Relaxed crystal structures

NaFe(SeO4)2 (C2/m), relaxed in r2SCAN+U:
{"group": "C2/m", "cell": {"a": 8.243, "b": 5.464, "c": 7.121, "beta": 91.7}, "sites": [["Na", "2a", 0, 0, 0], ["Fe", "2c", 0, 0, 0.5], ["Se", "4i", 0.3628, 0, 0.7254], ["O", "4i", 0.2372, 0, 0.5404], ["O", "4i", 0.2811, 0, 0.9272], ["O", "8j", 0.0193, 0.2538, 0.2925]]}

FeGaSb2O8 (Pmmm), relaxed in r2SCAN+U:
{"group": "Pmmm", "cell": {"a": 6.655, "b": 6.416, "c": 3.077}, "sites": [["Fe", "1a", 0, 0, 0], ["Ga", "1f", 0.5, 0.5, 0], ["Sb", "1d", 0.5, 0, 0.5], ["Sb", "1g", 0, 0.5, 0.5], ["O", "2i", 0.3074, 0, 0], ["O", "2k", 0.1946, 0.5, 0], ["O", "2n", 0, 0.1966, 0.5], ["O", "2p", 0.5, 0.3063, 0.5]]}

FeAlSb2O8 (P2/m), relaxed in r2SCAN+U:
{"group": "P2/m", "cell": {"a": 9.172, "b": 3.054, "c": 4.568, "beta": 88.25}, "sites": [["Fe", "1a", 0, 0, 0], ["Al", "1d", 0.5, 0, 0], ["Sb", "2n", 0.2575, 0.5, 0.5018], ["O", "2m", 0.159, 0, 0.308], ["O", "2m", 0.6447, 0, 0.2965], ["O", "2n", 0.1012, 0.5, 0.8026], ["O", "2n", 0.5921, 0.5, 0.8105]]}

FeAlTa2O8 (P2/m), relaxed in r2SCAN+U:
{"group": "P2/m", "cell": {"a": 9.254, "b": 3.024, "c": 4.607, "beta": 88.81}, "sites": [["Fe", "1a", 0, 0, 0], ["Al", "1d", 0.5, 0, 0], ["Ta", "2n", 0.2577, 0.5, 0.5014], ["O", "2m", 0.16, 0, 0.3098], ["O", "2m", 0.6445, 0, 0.2946], ["O", "2n", 0.1013, 0.5, 0.7992], ["O", "2n", 0.5941, 0.5, 0.8081]]}

FeGe2SbO8 (Pm), relaxed in r2SCAN+U:
{"group": "Pm", "cell": {"a": 9.119, "b": 2.981, "c": 4.53, "beta": 88.69}, "sites": [["Fe", "1a", 0, 0, 0], ["Sb", "1b", 0.2707, 0.5, 0.5156], ["Ge", "1a", 0.5344, 0, 0.0133], ["Ge", "1b", 0.7691, 0.5, 0.501], ["O", "1a", 0.182, 0, 0.3056], ["O", "1a", 0.8497, 0, 0.6919], ["O", "1a", 0.666, 0, 0.3153], ["O", "1a", 0.3795, 0, 0.7127], ["O", "1b", 0.1168, 0.5, 0.8118], ["O", "1b", 0.9128, 0.5, 0.2139], ["O", "1b", 0.6162, 0.5, 0.8129], ["O", "1b", 0.4295, 0.5, 0.1956]]}

FeGaAs2O8 (P2/m), relaxed in r2SCAN+U:
{"group": "P2/m", "cell": {"a": 8.997, "b": 2.884, "c": 4.494, "beta": 86.61}, "sites": [["Fe", "1a", 0, 0, 0], ["Ga", "1d", 0.5, 0, 0], ["As", "2n", 0.2531, 0.5, 0.4967], ["O", "2m", 0.162, 0, 0.3123], ["O", "2m", 0.655, 0, 0.3199], ["O", "2n", 0.1065, 0.5, 0.785], ["O", "2n", 0.6021, 0.5, 0.7969]]}

FeAlAs2O8 (Pmmm), relaxed in r2SCAN+U:
{"group": "Pmmm", "cell": {"a": 6.465, "b": 6.111, "c": 2.862}, "sites": [["Fe", "1a", 0, 0, 0], ["Al", "1f", 0.5, 0.5, 0], ["As", "1d", 0.5, 0, 0.5], ["As", "1g", 0, 0.5, 0.5], ["O", "2i", 0.3163, 0, 0], ["O", "2k", 0.1889, 0.5, 0], ["O", "2n", 0, 0.2109, 0.5], ["O", "2p", 0.5, 0.2996, 0.5]]}

FeScAs2O8 (P2/m), relaxed in r2SCAN+U:
{"group": "P2/m", "cell": {"a": 9.163, "b": 2.923, "c": 4.576, "beta": 86.87}, "sites": [["Fe", "1a", 0, 0, 0], ["Sc", "1d", 0.5, 0, 0], ["As", "2n", 0.244, 0.5, 0.5018], ["O", "2m", 0.1531, 0, 0.3211], ["O", "2m", 0.6656, 0, 0.3162], ["O", "2n", 0.1036, 0.5, 0.7912], ["O", "2n", 0.6127, 0.5, 0.7775]]}

FeAlSb2O8 (P2/m), relaxed in HSE06:
{"group": "P2/m", "cell": {"a": 9.163, "b": 3.04, "c": 4.565, "beta": 88.11}, "sites": [["Fe", "1a", 0, 0, 0], ["Al", "1d", 0.5, 0, 0], ["Sb", "2n", 0.2573, 0.5, 0.502], ["O", "2m", 0.1592, 0, 0.3091], ["O", "2m", 0.6454, 0, 0.2975], ["O", "2n", 0.1013, 0.5, 0.803], ["O", "2n", 0.5924, 0.5, 0.8099]]}

TlFe(SO4)2 (R-3), relaxed in r2SCAN+U:
{"group": "R-3", "cell": {"a": 4.849, "c": 24.736}, "sites": [["Tl", "3b", 0, 0, 0.5], ["Fe", "3a", 0, 0, 0], ["S", "6c", 0, 0, 0.2653], ["O", "6c", 0, 0, 0.2065], ["O", "18f", 0.7019, 0.638, 0.0477]]}

KFe(SeO4)2 (C2/m), relaxed in r2SCAN+U:
{"group": "C2/m", "cell": {"a": 8.35, "b": 5.448, "c": 7.947, "beta": 95.48}, "sites": [["K", "2a", 0, 0, 0], ["Fe", "2c", 0, 0, 0.5], ["Se", "4i", 0.375, 0, 0.7026], ["O", "4i", 0.2368, 0, 0.5399], ["O", "4i", 0.3101, 0, 0.8873], ["O", "8j", 0.0097, 0.2545, 0.3152]]}
